Relaxed structures from a DFT study of one Pt atom on free-standing pristine monolayer InSe

They can include metastable forms and reference structures, such as a clean host or a free molecule. Learned potentials proposed many of the starting structures, and made any amorphous part.

A slab (In32PtSe32), relaxed in r2SCAN+rVV10:
65
Lattice="16.0297 0 0 -8.0149 13.8821 0 0 0 19" pbc="T T F"
Se 3.901 11.504 6.545
Se 10.015 1.142 6.685
Se 6 1.152 6.684
Se 14.052 1.174 6.681
Se 4.002 4.621 6.691
Se 8.004 4.623 6.66
Se 12.019 4.612 6.71
Se -2.043 8.073 6.708
Se 1.959 8.06 6.681
Se 6.008 8.108 6.707
Se 9.993 8.112 6.733
Se -0.055 11.54 6.671
Se 8.033 11.584 6.72
Se 1.989 1.143 6.78
Se -0.017 4.57 6.765
Se -4.063 11.574 6.764
In 5.902 12.68 7.764
In 3.96 9.241 7.926
In 1.965 12.688 7.916
In 4.017 2.317 7.987
In 8.005 2.316 7.95
In 12.027 2.287 7.954
In -2.016 5.77 8.009
In 1.999 5.76 7.985
In 6.011 5.775 7.96
In 9.997 5.77 7.958
In -4.021 9.248 8.017
In -0.035 9.232 7.967
In 7.992 9.277 8.003
In -2.023 12.729 7.976
In -0.003 2.28 8.097
In -6.03 12.737 8.106
In 5.676 12.587 10.536
In 8.031 2.321 10.735
In 12.054 2.275 10.74
In 6.028 5.797 10.745
In 10.009 5.767 10.734
In 3.954 9.214 10.719
In 1.937 12.692 10.71
In 4.08 2.352 10.772
In -1.999 5.751 10.793
In 2.01 5.762 10.765
In -0.035 9.228 10.755
In -4.021 9.262 10.801
In 8.01 9.307 10.793
In -2.004 12.733 10.755
In 0.031 2.218 10.896
In -6.046 12.779 10.902
Se 10.021 1.121 11.983
Se 6.063 1.159 12.037
Se 0.029 4.624 12.048
Se 8.016 4.623 12.026
Se 11.991 4.596 12.009
Se 4.04 4.662 12.044
Se 1.979 8.082 12.025
Se 5.979 8.114 12.005
Se 9.999 8.059 12.02
Se -0.018 11.546 12.024
Pt 7.482 13.534 11.997
Se -2.018 8.075 12.056
Se 3.891 11.505 12.054
Se -3.961 11.583 12.053
Se 2.167 1.243 12.186
Se 13.944 1.468 12.396
Se 8.332 11.321 12.455

A slab (In32PtSe32), relaxed in r2SCAN+rVV10:
65
Lattice="16.0297 0 0 -8.0149 13.8821 0 0 0 19" pbc="T T F"
Se -0.001 4.728 6.554
Se 2.005 1.103 6.71
Se 5.99 1.146 6.737
Se 10.035 1.145 6.734
Se 14.024 1.104 6.711
Se 3.996 4.605 6.712
Se 8.013 4.615 6.675
Se 12.03 4.607 6.709
Se -2.012 8.132 6.689
Se 2.009 8.132 6.689
Se 6.013 8.082 6.702
Se 10.014 8.083 6.702
Se -0.002 11.59 6.721
Se -4.047 11.588 6.779
Se 4.043 11.588 6.778
Se 8.014 11.563 6.794
In 0 2.404 7.766
In -1.993 5.808 7.932
In 1.989 5.809 7.933
In 3.977 2.297 7.996
In 8.014 2.315 7.972
In 12.048 2.299 7.992
In 6.017 5.766 7.971
In 10.01 5.766 7.97
In -4.025 9.245 7.994
In 4.022 9.245 7.994
In 8.013 9.22 8.003
In -0.001 9.271 7.979
In -2.008 12.716 8.027
In 2.005 12.717 8.026
In -6.037 12.716 8.116
In 6.034 12.716 8.114
In -0.003 2.65 10.537
In 8.013 2.307 10.748
In -2.012 5.828 10.726
In 2.007 5.828 10.727
In 3.955 2.272 10.785
In 12.066 2.274 10.781
In 6.007 5.741 10.756
In 10.019 5.741 10.755
In -4.024 9.23 10.774
In 4.021 9.231 10.774
In 8.013 9.151 10.788
In -0.001 9.272 10.767
In -2.027 12.71 10.811
In 2.024 12.71 10.81
In -6.091 12.714 10.914
In 6.09 12.716 10.912
Pt 0.002 0.621 12.013
Se 6.018 1.171 12.029
Se 10.009 1.17 12.029
Se 3.974 4.621 12.008
Se 8.014 4.603 12.041
Se 12.052 4.62 12.007
Se -2 8.098 12.036
Se 1.997 8.099 12.037
Se -0.002 4.731 12.065
Se 5.99 8.029 12.056
Se 10.036 8.028 12.056
Se -4.011 11.506 12.064
Se 4.009 11.508 12.063
Se -0.001 11.566 12.069
Se 8.013 11.365 12.199
Se 2.35 1.007 12.446
Se 13.682 1.013 12.436

A slab (In32PtSe32), relaxed in r2SCAN+rVV10:
65
Lattice="16.0297 0 0 -8.0149 13.8821 0 0 0 19" pbc="T T F"
Se 13.905 1.089 6.554
Se 9.952 1.127 6.689
Se 2.017 1.166 6.712
Se 0.013 4.639 6.705
Se 7.994 4.62 6.701
Se 12.012 4.612 6.712
Se -2.018 8.072 6.735
Se 5.993 8.086 6.702
Se 9.997 8.087 6.673
Se -0.051 11.541 6.72
Se 3.948 11.528 6.691
Se -4.04 11.574 6.737
Se 7.996 11.571 6.714
Se 5.944 1.162 6.78
Se 3.981 4.613 6.797
Se 1.974 8.039 6.779
In -0.113 2.254 7.764
In 11.974 2.272 7.935
In 5.95 12.707 7.935
In 7.984 2.316 7.995
In -2.008 5.75 7.99
In 6.011 5.786 8.004
In 9.997 5.784 7.97
In -4.042 9.237 7.971
In -0.023 9.24 8.026
In 3.992 9.229 7.995
In 8.002 9.239 7.971
In -6.044 12.742 7.997
In -2.029 12.715 8.027
In 1.956 12.699 7.98
In 3.97 2.321 8.116
In 1.989 5.75 8.114
In -0.331 2.136 10.536
In 11.95 2.278 10.728
In -4.034 9.24 10.747
In 5.944 12.683 10.729
In 7.999 2.321 10.774
In -1.975 5.745 10.778
In 6.072 5.821 10.789
In 10.025 5.788 10.755
In -0.008 9.226 10.809
In 4.004 9.237 10.775
In 8.02 9.261 10.756
In -2.031 12.733 10.811
In 1.956 12.699 10.769
In -6.03 12.773 10.786
In 3.948 2.369 10.914
In 2.021 5.7 10.911
Se 9.989 1.134 12.039
Pt 1.441 3.141 12.002
Se 12.012 4.588 12.004
Se -2.051 8.079 12.026
Se 10.008 8.093 12.042
Se -4.047 11.536 12.028
Se 3.972 11.555 12.038
Se 7.974 11.582 12.007
Se 13.905 1.089 12.069
Se 6.034 1.171 12.064
Se 8.054 4.628 12.057
Se 2.025 8.106 12.062
Se 6.031 8.133 12.057
Se -0.03 11.55 12.071
Se 4.154 4.713 12.197
Se 2.272 0.914 12.446
Se -0.08 4.972 12.436

A slab (In32PtSe32), relaxed in r2SCAN+rVV10:
65
Lattice="16.0297 0 0 -8.0149 13.8821 0 0 0 19" pbc="T T F"
Se 6.034 1.145 5.934
Se 14 1.145 5.935
Se -0.003 4.655 5.935
Se 4.007 4.656 5.935
Se -3.986 11.554 5.934
Se 7.99 11.554 5.934
Se 10.017 1.156 5.967
Se 8.009 4.626 5.984
Se 12.025 4.626 5.984
Se -2.004 8.099 5.967
Se 2.002 8.095 5.991
Se 6.008 8.099 5.967
Se 10.017 8.103 5.984
Se -0.005 11.571 5.991
Se 4.009 11.571 5.991
Se 2.002 1.157 6.066
In -0.064 2.35 7.212
In 4.068 2.35 7.212
In -6.013 12.654 7.211
In 8.015 2.305 7.25
In 12.019 2.305 7.25
In -1.998 5.791 7.25
In 2.002 5.77 7.25
In 6.002 5.791 7.25
In 10.017 5.785 7.25
In -4 9.258 7.25
In -0.007 9.252 7.255
In 4.011 9.252 7.255
In 8.004 9.258 7.25
In -2.018 12.733 7.25
In 2.002 12.732 7.255
In 6.022 12.733 7.25
In 8.02 2.299 10.042
In 12.014 2.299 10.042
In -0.17 2.411 9.99
In 4.174 2.411 9.989
In -1.996 5.798 10.042
In 2.002 5.763 10.046
In 6 5.799 10.042
In 10.017 5.785 10.031
In -3.992 9.258 10.042
In -0.005 9.254 10.039
In 4.009 9.254 10.039
In 7.996 9.258 10.042
In -6.013 12.533 9.988
In -2.025 12.737 10.046
In 2.002 12.73 10.039
In 6.028 12.737 10.046
Se 2.002 1.158 10.855
Se 10.017 1.154 11.327
Se 8.01 4.626 11.298
Se 12.023 4.626 11.298
Se -2.002 8.1 11.327
Se 2.002 8.092 11.303
Se 6.006 8.1 11.327
Se 10.017 8.102 11.297
Se -0.008 11.573 11.303
Se 4.012 11.573 11.303
Se 6.025 1.155 11.353
Se 14.008 1.155 11.353
Se -0.008 4.644 11.353
Se 4.012 4.643 11.353
Se -4 11.556 11.353
Se 8.004 11.556 11.352
Pt 2.014 1.135 13.066

A slab (In32PtSe32), relaxed in r2SCAN+rVV10:
65
Lattice="16.0297 0 0 -8.0149 13.8821 0 0 0 19" pbc="T T F"
Se 3.91 11.514 6.554
Se 6.013 1.163 6.7
Se 10.034 1.155 6.71
Se 14.062 1.176 6.718
Se 4.012 4.628 6.699
Se 8.017 4.63 6.672
Se 12.032 4.61 6.738
Se -2.033 8.083 6.72
Se 1.966 8.07 6.686
Se 6.013 8.112 6.708
Se 10.011 8.114 6.731
Se -0.044 11.553 6.688
Se 8.053 11.588 6.704
Se 1.997 1.156 6.793
Se -0.009 4.581 6.777
Se -4.054 11.587 6.778
In 5.925 12.669 7.77
In 3.968 9.249 7.932
In 1.979 12.698 7.932
In 4.028 2.327 8
In 8.018 2.325 7.968
In 12.04 2.291 7.999
In -2.004 5.782 8.027
In 2.01 5.771 7.992
In 6.021 5.782 7.967
In 10.008 5.779 7.971
In -0.025 9.242 7.977
In -4.012 9.258 8.024
In 8.005 9.282 7.986
In -2.014 12.74 7.993
In 0.01 2.295 8.116
In -6.028 12.746 8.112
In 5.716 12.539 10.541
In 10.013 5.787 10.747
In 3.959 9.223 10.726
In 1.952 12.705 10.725
In 8.045 2.33 10.753
In 12.073 2.288 10.788
In 4.088 2.363 10.785
In -1.99 5.771 10.811
In 2.022 5.782 10.771
In 6.038 5.804 10.753
In -0.027 9.242 10.766
In -4.017 9.279 10.808
In 8.014 9.314 10.775
In -2.002 12.747 10.773
In 0.039 2.25 10.913
In -6.057 12.799 10.91
Se 10.029 1.129 12.008
Se 8.026 4.636 12.039
Se 11.995 4.627 12.028
Se 1.989 8.098 12.037
Se 5.992 8.125 12.003
Se 9.997 8.084 12.026
Se -0.01 11.56 12.035
Pt 7.465 13.574 12.01
Se 6.071 1.172 12.053
Se 0.046 4.656 12.063
Se 4.048 4.676 12.053
Se -2.015 8.097 12.068
Se 3.905 11.511 12.065
Se -3.971 11.599 12.061
Se 2.172 1.257 12.197
Se 13.974 1.533 12.446
Se 8.294 11.341 12.434

A slab (In32PtSe32), relaxed in r2SCAN+rVV10:
65
Lattice="16.0297 0 0 -8.0149 13.8821 0 0 0 19" pbc="T T F"
Se 2.08 1.204 6.574
Se 13.946 1.204 6.574
Se 8.014 11.479 6.573
Se 10.018 1.171 6.85
Se 8.012 4.628 6.799
Se 12.009 4.62 6.849
Se -2.001 8.101 6.815
Se 1.999 8.101 6.816
Se -0.001 11.566 6.816
Se 6.007 1.171 6.85
Se -0.002 4.597 6.919
Se 4.016 4.62 6.851
Se 6.023 8.094 6.851
Se 10.004 8.094 6.851
Se -4.036 11.586 6.919
Se 4.033 11.586 6.918
In -0.002 2.168 7.936
In -6.138 12.799 7.937
In 6.136 12.799 7.936
In 3.946 2.281 8.095
In 8.012 2.337 8.108
In 12.079 2.281 8.093
In -2.033 5.797 8.112
In 2.029 5.798 8.113
In 6.029 5.774 8.109
In 9.997 5.774 8.107
In -4.011 9.227 8.113
In 4.009 9.227 8.113
In -0.001 9.256 8.105
In 8.013 9.326 8.095
In -1.981 12.744 8.115
In 1.979 12.744 8.114
Pt -0.001 0.002 9.499
In 3.947 2.279 10.906
In 8.014 2.337 10.889
In 12.08 2.28 10.905
In -2.033 5.796 10.883
In 2.027 5.795 10.885
In 6.028 5.773 10.889
In 9.996 5.771 10.888
In -4.011 9.224 10.885
In 4.01 9.224 10.885
In 0 9.253 10.897
In 8.014 9.32 10.907
In -1.982 12.741 10.886
In 1.978 12.742 10.886
In -0.001 2.167 11.063
In -6.141 12.799 11.065
In 6.137 12.798 11.062
Se 6.008 1.17 12.148
Se 10.019 1.171 12.148
Se -0.003 4.596 12.08
Se 4.016 4.619 12.148
Se 12.009 4.619 12.148
Se 6.022 8.092 12.149
Se 10.006 8.091 12.148
Se -4.037 11.583 12.079
Se 4.033 11.583 12.079
Se 8.012 4.627 12.199
Se -2.002 8.099 12.184
Se 2.001 8.099 12.184
Se -0.001 11.564 12.183
Se 2.081 1.202 12.427
Se 13.946 1.202 12.426
Se 8.013 11.476 12.426

A slab (In32PtSe32), relaxed in r2SCAN+rVV10:
65
Lattice="16.0297 0 0 -8.0149 13.8821 0 0 0 19" pbc="T T F"
Se 8.012 11.57 6.172
Se 2.003 1.16 6.844
Se 6.016 1.163 6.813
Se 10.011 1.163 6.812
Se 14.025 1.161 6.845
Se -0.001 4.627 6.823
Se 4.009 4.626 6.847
Se 8.013 4.624 6.811
Se 12.016 4.628 6.845
Se -2.005 8.102 6.823
Se 2.002 8.101 6.823
Se 6.008 8.099 6.841
Se 10.017 8.1 6.842
Se -4.004 11.571 6.842
Se -0.001 11.576 6.845
Se 4.004 11.572 6.843
In 8.012 9.468 7.875
In -6.193 12.62 7.872
In 6.192 12.622 7.875
In 0 2.319 8.113
In 4.019 2.302 8.11
In 8.013 2.317 8.101
In 12.007 2.303 8.108
In -2 5.79 8.101
In 1.996 5.79 8.103
In 6.027 5.782 8.107
In 9.998 5.783 8.107
In -4.006 9.256 8.11
In -0.001 9.252 8.105
In 4.002 9.255 8.109
In -2.007 12.747 8.11
In 2.006 12.747 8.109
Pt 8.017 11.571 9.493
In -0.001 2.315 10.886
In 4.02 2.298 10.888
In 8.015 2.312 10.893
In 12.008 2.298 10.887
In -2.001 5.786 10.888
In 1.996 5.784 10.889
In 6.027 5.778 10.885
In 9.998 5.777 10.885
In 0 9.247 10.891
In -4.006 9.252 10.883
In 4.005 9.251 10.882
In -2.01 12.741 10.888
In 2.007 12.743 10.887
In 8.016 9.469 11.118
In -6.2 12.618 11.123
In 6.196 12.616 11.118
Se 4.01 4.624 12.148
Se 12.016 4.623 12.148
Se 6.011 8.096 12.148
Se -0.001 11.571 12.149
Se 4.005 11.567 12.149
Se 2.004 1.157 12.154
Se 6.017 1.158 12.182
Se 10.011 1.159 12.183
Se 14.024 1.154 12.152
Se -0.003 4.626 12.171
Se 8.013 4.618 12.18
Se -2.006 8.096 12.17
Se 2.005 8.096 12.169
Se 10.018 8.095 12.15
Se -4.009 11.567 12.151
Se 8.012 11.566 12.828

A slab (In32PtSe32), relaxed in r2SCAN+rVV10:
65
Lattice="16.0297 0 0 -8.0149 13.8821 0 0 0 19" pbc="T T F"
Se 6.028 1.135 6.781
Se 14.004 1.136 6.783
Se 10.016 1.156 6.821
Se 8.004 4.623 6.849
Se 12.027 4.623 6.849
Se 0.006 4.655 6.782
Se 3.996 4.655 6.781
Se -2.004 8.099 6.822
Se 2.001 8.096 6.843
Se 6.009 8.1 6.821
Se 10.017 8.109 6.849
Se -3.98 11.563 6.781
Se -0.003 11.57 6.845
Se 4.008 11.571 6.844
Se 7.987 11.565 6.784
Se 2.001 1.157 6.92
In 8.007 2.294 8.103
In 12.024 2.295 8.103
In -0.136 2.392 8.107
In 4.142 2.393 8.108
In -1.988 5.79 8.103
In 2.002 5.77 8.105
In 5.99 5.792 8.103
In 10.015 5.785 8.108
In -3.994 9.268 8.104
In -0.006 9.252 8.11
In 4.01 9.253 8.107
In 7.998 9.27 8.105
In -6.009 12.568 8.111
In -2.017 12.732 8.106
In 2.003 12.732 8.109
In 6.022 12.733 8.106
Pt 2.011 1.155 9.497
In 8.01 2.295 10.894
In 12.025 2.295 10.894
In -0.137 2.391 10.886
In 4.146 2.392 10.889
In -1.988 5.79 10.894
In 2.001 5.768 10.894
In 5.989 5.791 10.894
In 10.016 5.784 10.889
In -3.992 9.269 10.895
In -0.003 9.251 10.893
In 4.013 9.252 10.89
In 8.001 9.267 10.896
In -6.012 12.569 10.891
In -2.019 12.732 10.895
In 2.003 12.731 10.893
In 6.021 12.732 10.895
Se 2.002 1.159 12.076
Se 8.004 4.623 12.148
Se 12.028 4.623 12.15
Se 10.02 8.107 12.149
Se 6.03 1.135 12.218
Se 14.007 1.136 12.216
Se 10.017 1.157 12.178
Se 0.006 4.654 12.216
Se 3.997 4.654 12.217
Se -2.003 8.098 12.178
Se 2.005 8.094 12.155
Se 6.01 8.099 12.178
Se -3.981 11.563 12.219
Se -0.004 11.57 12.156
Se 4.008 11.569 12.157
Se 7.986 11.563 12.217
